Relaxed surfaces of Nb2Se2S (P21/m)

Miller indices refer to the conventional cell with roughly a = 6.5 Å, b = 3.4 Å, c = 9.2 Å, beta = 104.7°. A slab's termination, or an adsorbate's site, needn't be the most stable one. Unless it was free, the lattice is the bulk crystal's, which may come from another functional.

A (10-1) slab (12 Nb, 6 S and 12 Se atoms), relaxed in r2SCAN:
30
Lattice="3.4466 0 0 0 9.7854 0 0 0 30.2524" pbc="T T F"
Se 0.862 0.647 7.426
Se 2.585 7.23 7.439
S 2.585 3.641 8.05
Nb 0.862 5.378 8.319
Nb 0.862 8.516 9.108
Nb 2.585 1.304 9.234
Nb 2.585 4.475 10.389
S 0.862 6.236 10.558
Se 2.585 9.174 10.879
Se 0.862 2.474 11.041
Se 2.585 4.535 13.287
Se 0.862 7.711 13.438
S 2.585 0.82 13.934
Nb 0.862 2.558 14.047
Nb 0.862 5.751 15.026
Nb 2.585 8.324 15.226
Nb 2.585 1.731 16.205
S 0.862 3.469 16.319
Se 2.585 6.363 16.814
Se 0.862 9.539 16.966
Se 2.585 1.815 19.212
Se 0.862 4.901 19.374
S 2.585 7.838 19.694
Nb 0.862 9.6 19.864
Nb 0.862 2.984 21.018
Nb 2.585 5.558 21.144
Nb 2.585 8.696 21.933
S 0.862 0.648 22.202
Se 2.585 3.641 22.827
Se 0.862 6.844 22.813

A (112) slab (20 Nb, 10 S and 20 Se atoms), relaxed in r2SCAN:
50
Lattice="7.3569 0 0 1.1426 11.4203 0 0 0 26.5908" pbc="T T F"
Se 3.473 5.515 7.13
S 1.125 8.46 8.286
Se 4.873 8.683 8.437
Se 3.478 0.727 8.471
Nb 3.31 3.38 8.451
S 7.358 0.731 8.603
Nb 2.592 10.288 8.776
Nb 7.003 10.279 8.948
Nb 4.72 6.003 9.228
Se 1.177 3.955 9.569
Se 5.391 3.623 9.741
Nb 1.757 1.627 10.451
S 6.755 6.641 10.578
Nb 8.189 8.637 10.738
Se 3.025 6.86 10.864
Nb 3.251 4.183 11.115
Nb 5.23 8.473 11.186
Se 2.997 10.314 11.224
S 6.652 10.469 11.307
Se 7.055 1.872 11.948
Se 3.705 1.762 12.036
S 5.085 4.739 12.949
Nb 6.477 6.73 13.034
Se 1.457 4.924 13.122
Nb 8.421 11.032 13.16
Nb 1.693 2.307 13.431
Se 1.3 8.415 13.469
Nb 3.637 6.609 13.557
S 5.029 8.6 13.642
Se 1.917 0.046 14.643
Se 5.266 0.157 14.555
S 3.462 2.87 15.284
Se 7.117 3.025 15.367
Nb 4.884 4.866 15.405
Nb 6.863 9.156 15.476
Se 7.089 6.479 15.727
Nb 1.925 4.702 15.853
S 3.359 6.698 16.012
Nb 7.215 0.292 16.139
Se 4.723 9.716 16.849
Se 1.58 9.384 17.022
Nb 5.394 7.336 17.363
Nb 3.111 3.06 17.643
Nb 7.522 3.051 17.815
S 1.614 1.188 17.987
Se 5.494 1.192 18.12
Nb 6.804 9.959 18.14
Se 5.241 4.656 18.154
S 1.632 4.879 18.305
Se 6.641 7.824 19.461

A (11-1) slab (16 Nb, 8 S and 16 Se atoms), relaxed in r2SCAN:
40
Lattice="7.3569 0 0 -3.7013 9.077 0 0 0 26.3998" pbc="T T F"
S 1.942 5.923 7.489
Se -2.05 5.667 7.573
Se 1.64 0.269 8.066
Nb 3.562 7.651 8.408
Se 5.251 0.096 8.576
Nb 3.292 4.627 8.957
Nb 0.34 4.873 9.003
Nb -0.084 1.273 9.635
S 1.713 3.11 9.986
Se 5.642 3.339 9.953
S 0.134 6.738 10.45
Se 3.859 6.453 10.616
Nb 1.981 8.44 11.083
Nb 1.622 5.075 11.508
Se 3.656 0.85 11.553
Se 0.415 0.539 11.929
Nb -1.206 5.319 11.919
Nb 5.709 2.012 12.496
S 0.245 3.729 13.039
Se 4.004 4.015 12.983
Se 2.165 7.012 13.417
S -1.433 7.299 13.361
Nb 0.459 9.016 13.904
Se 2.097 1.412 14.471
Nb 0.018 5.709 14.481
Se 6.214 1.101 14.847
Nb 4.546 5.953 14.891
Nb 4.187 2.588 15.316
Se 2.31 4.575 15.784
S -1.322 4.289 15.949
Se 0.527 7.689 16.447
S -2.902 7.917 16.414
Nb 2.597 0.677 16.765
Nb -1.528 6.155 17.397
Nb 2.877 6.401 17.443
Se 4.619 1.855 17.824
Nb 2.606 3.376 17.991
Se 0.873 1.682 18.333
Se 0.862 5.361 18.827
S 4.227 5.105 18.911

A (102) slab (16 Nb, 8 S and 16 Se atoms), relaxed in r2SCAN:
40
Lattice="3.4466 0 0 0 17.7369 0 0 0 26.9478" pbc="T T F"
Se 2.585 7.053 6.942
S 0.862 1.423 7.363
Se 0.862 14.276 7.811
Nb 0.862 16.929 8.319
Nb 0.862 6.198 8.528
Se 0.862 10.736 8.96
Nb 2.585 12.636 8.992
Nb 2.585 1.327 9.094
Se 2.585 4.322 9.238
S 2.585 16.784 9.957
S 0.862 7.376 10.603
Se 0.862 2.043 11.159
Se 2.585 13.724 11.197
Nb 0.862 5.026 11.405
Nb 0.862 11.83 11.364
Nb 2.585 0.213 12.207
Nb 2.585 7.128 12.334
Se 2.585 10.035 12.453
Se 0.862 16.106 12.674
S 2.585 4.838 13.119
S 0.862 12.899 13.828
Se 2.585 1.631 14.274
Se 0.862 7.702 14.495
Nb 0.862 10.609 14.613
Nb 0.862 17.524 14.74
Nb 2.585 12.711 15.543
Nb 2.585 5.907 15.584
Se 0.862 4.013 15.75
Se 2.585 15.694 15.789
S 2.585 10.36 16.345
S 0.862 0.953 16.991
Se 0.862 13.415 17.71
Nb 0.862 16.41 17.854
Nb 0.862 5.101 17.955
Se 2.585 7.001 17.988
Nb 2.585 11.539 18.42
Nb 2.585 0.808 18.628
Se 2.585 3.461 19.137
S 2.585 16.314 19.584
Se 0.862 10.684 20.006

A (013) slab (20 Nb, 10 S and 20 Se atoms), relaxed in r2SCAN:
50
Lattice="6.4996 0 0 -2.3619 13.6214 0 0 0 25.215" pbc="T T F"
Se 5.22 7.15 7.13
Se 0.105 2.573 7.244
S 2.65 11.6 7.341
Nb 5.632 0.224 7.865
Nb -0.336 5.003 7.919
Se 1.949 5.806 8.404
Se -0.544 10.441 8.702
S 3.845 1.319 8.828
Nb 0.485 7.853 8.796
Nb 1.021 12.579 8.884
S 2.595 8.985 9.575
Nb 3.34 11.315 9.725
Se -1.608 13.595 9.78
Se 4.663 4.581 9.862
Nb 6.01 2.379 10.05
Nb 0.453 5.544 10.526
Se 1.723 3.245 10.811
Se -0.693 7.884 11.027
Nb 0.914 10.103 11.018
S 1.667 12.415 11.177
S 2.574 6.393 11.83
Nb 3.217 8.747 11.956
Se -1.728 10.992 12.035
Se 4.61 1.995 12.108
Nb 3.73 13.55 12.282
Nb 0.408 2.687 12.933
Se 1.889 0.621 13.107
Se -0.634 5.246 13.18
Nb 0.921 7.491 13.259
S 1.564 9.845 13.385
S 2.47 3.822 14.038
Nb 3.224 6.134 14.197
Se 4.831 8.354 14.188
Se 2.415 12.993 14.404
Nb 3.685 10.694 14.689
Nb 0.49 0.237 15.165
Se 5.746 2.642 15.435
Se -0.525 11.657 15.353
Nb 0.797 4.923 15.49
S 1.542 7.253 15.64
Nb 3.117 3.659 16.331
S 2.654 1.298 16.387
Nb 3.652 8.385 16.419
Se 4.682 5.796 16.513
Se 2.189 10.432 16.811
Nb 4.474 11.235 17.296
Nb 0.868 2.392 17.35
S 1.487 4.637 17.874
Se 6.395 0.043 17.971
Se -1.082 9.087 18.085

A (101) slab (12 Nb, 6 S and 12 Se atoms), relaxed in r2SCAN:
30
Lattice="3.4466 0 0 0 12.5364 0 0 0 27.3969" pbc="T T F"
Se 0.862 2.739 7.357
Se 0.862 11.564 7.609
Nb 2.585 0.861 8.095
S 0.862 7.593 8.149
Nb 0.862 5.192 8.504
Nb 2.585 7.067 9.795
S 2.585 4.638 10.052
Nb 0.862 11.98 10.212
Se 2.585 1.329 10.495
Se 2.585 9.951 10.724
Se 0.862 7.195 11.972
Se 0.862 3.25 12.493
Nb 2.585 5.15 12.527
Nb 0.862 9.984 12.934
S 0.862 12.408 12.851
S 2.585 9.317 14.546
Nb 2.585 11.741 14.463
Nb 0.862 4.039 14.87
Se 2.585 5.939 14.904
Se 2.585 1.994 15.425
Se 0.862 11.774 16.673
Se 0.862 7.859 16.902
Nb 2.585 9.745 17.185
S 0.862 4.55 17.345
Nb 0.862 2.122 17.602
Nb 2.585 3.997 18.893
S 2.585 1.596 19.248
Nb 0.862 8.328 19.302
Se 2.585 10.161 19.788
Se 2.585 6.449 20.04
